Relaxed structures: Al0.3125Ga0.6875N/In0.0625Al0.4375Ga0.5N on GaN(0001)

Each layer is strained to the substrate's lattice, and an alloy is one quasirandom cell.

A superlattice of the two layers (Al21Ga25In2N48), relaxed in r2SCAN:
96
Lattice="6.364 0 0 -3.182 5.5114 0 0 0 30.661" pbc="T T T"
N 4.786 0.884 0.644
N 3.175 3.712 0.62
N 1.563 0.89 0.708
N -0.005 3.683 0.726
Al -0.017 1.828 1.237
Ga 3.184 1.838 1.267
Al -1.603 4.585 1.263
Al 1.591 4.594 1.262
N -0.045 1.811 3.14
N -1.601 4.587 3.149
N 3.213 1.817 3.218
N 1.59 4.631 3.161
Ga 1.574 0.917 3.789
Al 4.778 0.914 3.791
Ga -0.004 3.664 3.777
Ga 3.175 3.678 3.802
N 4.81 0.936 5.697
N -0.001 3.632 5.742
N 3.18 3.676 5.747
N 1.552 0.937 5.752
Al -0.007 1.835 6.343
Ga 3.187 1.829 6.349
Ga -1.586 4.593 6.361
Ga 1.584 4.599 6.35
N -0.003 1.84 8.245
N 3.184 1.834 8.311
N -1.586 4.594 8.315
N 1.585 4.596 8.305
Ga 1.58 0.926 8.931
Ga 4.784 0.923 8.932
Ga 0.002 3.664 8.939
Ga 3.18 3.677 8.93
N 1.553 0.907 10.897
N 4.816 0.904 10.891
N 0.005 3.669 10.917
N 3.182 3.717 10.886
Al 0 1.839 11.498
Ga 3.187 1.844 11.473
Al -1.592 4.593 11.458
Al 1.597 4.596 11.468
N -1.597 4.59 13.346
N -0.032 1.82 13.411
N 3.22 1.831 13.419
N 1.603 4.632 13.361
Ga 1.611 0.907 14.005
Al 4.761 0.905 14.003
Ga 0.006 3.702 13.996
Ga 3.183 3.684 14.034
N 4.652 0.844 15.887
N 0.008 3.827 15.945
N 1.724 0.846 15.951
N 3.185 3.678 16.02
In -0.002 1.837 16.584
Al 3.197 1.823 16.571
Al -1.577 4.599 16.575
Al 1.588 4.61 16.577
N 3.227 1.851 18.499
N -1.614 4.577 18.479
N 1.627 4.622 18.502
N -0.028 1.819 18.698
Al 3.189 3.676 19.096
Ga 1.616 0.907 19.167
Al 4.762 0.911 19.166
Ga 0.003 3.698 19.17
N 3.221 3.696 21.003
N 1.567 0.893 21.126
N 4.797 0.931 21.057
N -0.033 3.665 21.128
Al -0.004 1.833 21.677
Ga 3.187 1.852 21.677
Al -1.6 4.587 21.681
Ga 1.607 4.589 21.677
N -0.003 1.835 23.601
N 3.183 1.852 23.623
N -1.608 4.583 23.574
N 1.606 4.586 23.623
Ga 1.603 0.904 24.231
Ga 4.759 0.91 24.244
Ga -0.006 3.692 24.228
Ga 3.186 3.676 24.286
N 1.72 0.844 26.187
N 4.644 0.845 26.189
N -0.001 3.824 26.183
N 3.181 3.673 26.27
In 0 1.839 26.841
Al 3.184 1.826 26.832
Al -1.584 4.596 26.824
Al 1.581 4.6 26.827
N -1.624 4.572 28.734
N 1.619 4.614 28.75
N 3.215 1.853 28.758
N -0.038 1.819 28.957
Ga 1.607 0.903 29.422
Al 4.751 0.903 29.414
Ga -0.002 3.699 29.429
Al 3.176 3.675 29.364

A superlattice of the two layers (Al18Ga29InN48), relaxed in r2SCAN:
96
Lattice="6.364 0 0 -3.182 5.5114 0 0 0 30.661" pbc="T T T"
N -0.044 1.811 0.584
N -1.6 4.588 0.59
N 3.215 1.816 0.661
N 1.59 4.631 0.661
Ga 1.575 0.917 1.237
Ga -0.009 3.661 1.235
Al 4.779 0.922 1.25
Ga 3.182 3.674 1.258
N 1.552 0.936 3.203
N 4.809 0.939 3.155
N -0.004 3.63 3.198
N 3.183 3.673 3.201
Al -0.007 1.834 3.801
Ga 3.185 1.829 3.807
Ga -1.588 4.593 3.817
Ga 1.585 4.598 3.802
N -0.003 1.838 5.702
N 3.182 1.834 5.768
N -1.589 4.591 5.77
N 1.586 4.593 5.758
Ga 1.58 0.922 6.385
Ga 4.781 0.919 6.385
Ga 0.001 3.664 6.393
Ga 3.178 3.676 6.392
N 1.552 0.901 8.349
N 4.812 0.898 8.342
N 0.002 3.669 8.368
N 3.179 3.714 8.356
Al -0.003 1.836 8.937
Ga 3.184 1.833 8.936
Al -1.589 4.593 8.924
Al 1.588 4.596 8.933
N -0.036 1.818 10.831
N -1.588 4.596 10.816
N 1.587 4.637 10.832
N 3.216 1.814 10.889
Ga 1.583 0.919 11.475
Al 4.781 0.917 11.467
Ga 0.002 3.673 11.465
Ga 3.179 3.681 11.461
N 1.558 0.94 13.435
N 4.812 0.938 13.371
N 0.004 3.636 13.428
N 3.181 3.677 13.409
Al -0.007 1.834 14.02
Ga 3.193 1.834 14.031
Ga -1.588 4.594 14.033
Ga 1.592 4.603 14.036
N -0.038 1.817 15.918
N 3.218 1.854 16
N -1.622 4.575 15.981
N 1.623 4.616 16.003
Ga 1.58 0.923 16.581
Al 4.781 0.924 16.573
Ga -0.002 3.663 16.583
Al 3.183 3.675 16.569
N 1.554 0.904 18.545
N 4.818 0.945 18.47
N -0.032 3.65 18.546
N 3.221 3.697 18.457
Al -0.001 1.837 19.13
Ga 3.191 1.848 19.095
Al -1.596 4.59 19.1
Ga 1.605 4.595 19.095
N 0.001 1.838 21.041
N 3.187 1.851 21.043
N -1.6 4.588 20.995
N 1.606 4.591 21.042
Ga 1.61 0.905 21.658
Ga 4.76 0.911 21.672
Ga -0.002 3.698 21.658
Ga 3.19 3.679 21.702
N 1.724 0.845 23.609
N 4.648 0.846 23.615
N 0.003 3.827 23.609
N 3.184 3.676 23.689
Al -1.58 4.599 24.246
In 0.005 1.84 24.262
Al 3.187 1.828 24.255
Al 1.585 4.602 24.255
N 3.217 1.853 26.178
N -1.621 4.575 26.154
N 1.622 4.615 26.178
N -0.033 1.818 26.376
Ga 1.611 0.905 26.849
Al 4.754 0.908 26.833
Ga -0.002 3.698 26.849
Al 3.183 3.675 26.782
N 4.788 0.927 28.721
N 3.214 3.692 28.695
N 1.565 0.891 28.803
N -0.036 3.665 28.804
Al -0.014 1.829 29.337
Ga 3.186 1.84 29.367
Al -1.6 4.587 29.362
Ga 1.596 4.595 29.367
